Crystal record: Zn2SbTi3O8 (R-3m)

Zn2SbTi3O8 was derived from Zn2SbNi3O8 (R-3m; itself a constructed crystal) by replacing Ni by Ti.

Method
We optimised the atoms and lattice with plane-wave r2SCAN, keeping the symmetry. For comparison we relaxed it with the hybrid HSE06 and PBEsol.

Computing times, on virtual CPUs of a shared AMD EPYC server
Method | k-points | One run
r2SCAN | 7×7×7 | 51 s on 1 CPU
PBEsol | 7×7×7 | 48 s on 1 CPU
r2SCAN (second run) | 7×7×7 | 37 s on 1 CPU
HSE06 | 7×7×7 | 42 s on 8 CPUs
PBEsol+DMFT (w2dynamics) | 8×8×8 | not given
One run is the wall time to compute the 14-atom cell from scratch, at fixed geometry with those k-points, plus any analysis of its bands, orbitals and charges, which differs between methods. DMFT's k-points and times are for primitive cells, which can have fewer atoms, and one run covers its bands and all the iterations of its loop.

HSE06 tends to make a metal's bands too wide and its moments too large, so a GGA is often nearer to measurement. The density of states is a broadened average over interpolated bands, and can be 20% or more from the value at the Fermi level itself.

Structure
The crystal is trigonal (R-3m). Its primitive cell in extended XYZ format, in Å:
14
Lattice="2.9291 1.6911 5.4162 -2.9291 1.6911 5.4162 0 -3.3823 5.4162" pbc="T T T"
O 0 0 3.962
O 0 0 12.287
O -1.52 0.877 6.96
O 1.52 -0.877 9.289
O 0 -1.755 6.96
O 0 1.755 9.289
O 1.52 0.877 6.96
O -1.52 -0.877 9.289
Ti 0 -1.691 2.708
Ti 1.465 0.846 2.708
Ti -1.465 0.846 2.708
Zn 0 0 5.999
Zn 0 0 10.249
Sb 0 0 0

Stability
At 0 K, PBEsol finds no imaginary vibration at the zone centre, though the machine-learned potential PET-OMat-S finds it unstable, with imaginary vibration at the zone centre (down to 64i cm⁻¹).

Properties
Property | Method and value
Formation energy (eV/atom) | r2SCAN gives −2.266, HSE06 gives −2.106, PBEsol gives −2.161
Volume per atom (Å³) | r2SCAN gives 11.50, HSE06 gives 11.45, PBEsol gives 11.37
Bulk modulus (GPa) | r2SCAN gives 157, PBEsol gives 148
Density of states within 0.4 eV of E_F (states/eV per atom) | r2SCAN gives 0.36, HSE06 gives 0.27, PBEsol gives 0.35
Shear modulus (GPa) | r2SCAN gives 64, PBEsol gives 63

It has no band gap in r2SCAN, and the states at the Fermi level are mainly Ti d. It has none in HSE06 either. Dynamical mean-field theory (PBEsol+DMFT in w2dynamics; U = 4.6 eV and J = 0.57 eV on Ti d; a static U of 8 eV on O p and 2 eV on Sb p) describes the paramagnet at 600 K. Such results depend on U and J, and some true Mott insulators stay metals. The paramagnet is a Fermi liquid. It has a mass enhancement of 1.6 and no large unscreened d moment.